Relaxed structures: Fm-3m Ag(111) on Cmcm NbB(001)

12 cells of Ag(111) on 6 of NbB(001), with [01-1] along [010]; the film is strained by +0.7% and −1.2% in the plane and +0.4% along its normal. The learned potential PET-MAD placed the film on the substrate, for up to three pairs of terminations. DFT then relaxed up to 6 Å on each side of the interface, with the rest of the substrate held and the rest of the film rigid, and the same atoms of each slab alone.

The interface (Ag60B48Nb48), relaxed in r2SCAN+rVV10:
156
Lattice="0 8.7249 0 -9.8767 0 0 0 0 35.84" pbc="T T F"
Nb -6.584 1.194 6.512
Nb -3.292 1.194 6.512
Nb 0 1.194 6.512
Nb -8.23 5.556 6.512
Nb -4.938 5.556 6.512
Nb -1.646 5.556 6.512
B -6.584 3.954 6.594
B -3.291 3.954 6.594
B 0.001 3.954 6.594
B -8.23 8.316 6.594
B -4.938 8.316 6.594
B -1.645 8.316 6.594
Nb -8.23 3.082 8.018
Nb -4.938 3.082 8.018
Nb -1.646 3.082 8.018
Nb -6.584 7.444 8.018
Nb -3.292 7.444 8.018
Nb 0 7.444 8.018
B -8.231 0.54 8.09
B -4.939 0.54 8.09
B -1.647 0.54 8.09
B -6.585 4.902 8.09
B -3.293 4.902 8.09
B -0.001 4.902 8.09
Nb -6.585 1.273 9.64
Nb -3.292 1.273 9.64
Nb 0 1.273 9.64
Nb -8.231 5.636 9.64
Nb -4.939 5.636 9.64
Nb -1.646 5.636 9.64
B -6.585 3.857 9.658
B -3.293 3.857 9.658
B -0.001 3.857 9.658
B -8.231 8.219 9.658
B -4.939 8.219 9.658
B -1.647 8.219 9.658
B -8.231 0.513 11.232
B -4.938 0.513 11.232
B -1.646 0.513 11.232
Nb -8.231 3.094 11.232
Nb -4.938 3.094 11.232
Nb -1.646 3.094 11.232
B -6.585 4.875 11.232
B -3.292 4.875 11.232
B 0 4.875 11.232
Nb -6.584 7.457 11.232
Nb -3.292 7.457 11.232
Nb 0 7.457 11.232
Nb -9.875 1.279 12.81
Nb -6.586 1.279 12.811
Nb -3.293 1.281 12.808
B -9.875 3.863 12.81
B -6.587 3.863 12.809
B -3.292 3.868 12.801
Nb -8.231 5.638 12.817
Nb -4.941 5.641 12.81
Nb -1.644 5.641 12.81
B -8.231 8.227 12.803
B -4.939 8.228 12.803
B -1.645 8.228 12.803
B -8.23 0.518 14.386
B -4.942 0.522 14.376
B -1.643 0.523 14.375
Nb -8.231 3.112 14.406
Nb -4.943 3.12 14.396
Nb -1.642 3.12 14.396
B -9.872 4.884 14.398
B -6.59 4.884 14.397
B -3.292 4.893 14.374
Nb -9.873 7.473 14.395
Nb -6.588 7.472 14.396
Nb -3.292 7.481 14.398
B -3.293 3.861 15.921
B -8.231 8.188 15.948
B -4.937 8.199 15.945
B -1.647 8.203 15.94
Nb -6.582 1.291 16.007
Nb -3.293 1.305 15.978
Nb 0 1.292 16.003
B -6.582 3.818 15.986
B -0.004 3.818 15.988
Nb -8.232 5.641 16.033
Nb -4.95 5.666 15.998
Nb -1.635 5.666 15.997
B -4.918 0.481 17.409
B -1.664 0.487 17.401
B -3.293 4.867 17.379
B -8.231 0.444 17.453
Nb -4.888 3.165 17.533
Nb -1.7 3.164 17.536
B -6.563 4.806 17.492
B -0.023 4.803 17.493
Nb -6.584 7.527 17.524
Nb -0.004 7.532 17.523
Nb -8.23 3.095 17.56
Nb -3.287 7.54 17.555
Ag -8.245 5.592 19.183
Ag -5.774 1.044 19.532
Ag -0.884 1.017 19.556
Ag -3.313 5.248 19.663
Ag -8.245 8.317 19.846
Ag -6.038 3.976 19.939
Ag -0.592 4.018 19.939
Ag -3.323 2.478 19.973
Ag -0.981 6.841 20.038
Ag -5.682 6.794 20.054
Ag -8.283 2.336 20.179
Ag -3.357 8.356 20.156
Ag -1.573 2.449 22.187
Ag -4.114 3.949 22.222
Ag -9.005 6.779 22.158
Ag -6.549 8.321 22.23
Ag -9.058 0.924 22.342
Ag -6.523 2.437 22.29
Ag -8.99 3.941 22.34
Ag -1.633 5.32 22.291
Ag -6.577 5.383 22.32
Ag -4.056 6.781 22.331
Ag -1.606 8.301 22.336
Ag -4.098 1.054 22.36
Ag -7.349 1.002 24.646
Ag -2.411 1.002 24.646
Ag -9.819 2.456 24.646
Ag -4.88 2.456 24.646
Ag -7.349 3.91 24.646
Ag -2.411 3.91 24.646
Ag -9.819 5.364 24.646
Ag -4.88 5.364 24.646
Ag -7.349 6.818 24.646
Ag -2.411 6.818 24.646
Ag -9.819 8.272 24.646
Ag -4.88 8.272 24.646
Ag -5.695 0.998 27.002
Ag -0.757 0.998 27.002
Ag -8.164 2.452 27.002
Ag -3.226 2.452 27.002
Ag -5.695 3.906 27.002
Ag -0.757 3.906 27.002
Ag -8.164 5.361 27.002
Ag -3.226 5.361 27.002
Ag -5.695 6.815 27.002
Ag -0.757 6.815 27.002
Ag -8.164 8.269 27.002
Ag -3.226 8.269 27.002
Ag -8.982 1.001 29.368
Ag -4.043 1.001 29.368
Ag -6.513 2.455 29.368
Ag -1.574 2.455 29.368
Ag -8.982 3.909 29.368
Ag -4.043 3.909 29.368
Ag -6.513 5.363 29.368
Ag -1.574 5.363 29.368
Ag -8.982 6.817 29.368
Ag -4.043 6.817 29.368
Ag -6.513 8.272 29.368
Ag -1.574 8.272 29.368

The strained slab of Fm-3m Ag(111) alone (Ag60), relaxed in r2SCAN+rVV10:
60
Lattice="0 8.7249 0 -9.8767 0 0 0 0 23.04" pbc="T T F"
Ag -5.787 1.012 6.805
Ag -0.849 1.012 6.804
Ag -8.257 2.467 6.805
Ag -3.318 2.466 6.805
Ag -5.787 3.921 6.805
Ag -0.849 3.921 6.804
Ag -8.257 5.375 6.805
Ag -3.318 5.375 6.805
Ag -5.788 6.829 6.805
Ag -0.849 6.828 6.805
Ag -8.257 8.283 6.805
Ag -3.318 8.283 6.805
Ag -9.043 1.013 9.158
Ag -4.104 1.013 9.159
Ag -6.573 2.467 9.159
Ag -1.635 2.467 9.158
Ag -9.042 3.922 9.158
Ag -4.104 3.921 9.159
Ag -6.573 5.375 9.159
Ag -1.635 5.375 9.159
Ag -9.043 6.83 9.159
Ag -4.104 6.83 9.158
Ag -6.574 8.283 9.158
Ag -1.635 8.284 9.158
Ag -7.354 1.013 11.521
Ag -2.415 1.013 11.521
Ag -9.823 2.467 11.521
Ag -4.885 2.467 11.521
Ag -7.354 3.921 11.521
Ag -2.415 3.921 11.521
Ag -9.823 5.375 11.521
Ag -4.885 5.375 11.521
Ag -7.354 6.829 11.521
Ag -2.415 6.829 11.521
Ag -9.823 8.283 11.521
Ag -4.885 8.283 11.521
Ag -5.7 1.009 13.877
Ag -0.761 1.009 13.877
Ag -8.169 2.463 13.877
Ag -3.231 2.463 13.877
Ag -5.7 3.917 13.877
Ag -0.761 3.917 13.877
Ag -8.169 5.372 13.877
Ag -3.231 5.372 13.877
Ag -5.7 6.826 13.877
Ag -0.761 6.826 13.877
Ag -8.169 8.28 13.877
Ag -3.231 8.28 13.877
Ag -8.986 1.012 16.243
Ag -4.048 1.012 16.243
Ag -6.517 2.466 16.243
Ag -1.579 2.466 16.243
Ag -8.986 3.92 16.243
Ag -4.048 3.92 16.243
Ag -6.517 5.374 16.243
Ag -1.579 5.374 16.243
Ag -8.986 6.828 16.243
Ag -4.048 6.828 16.243
Ag -6.517 8.283 16.243
Ag -1.579 8.283 16.243
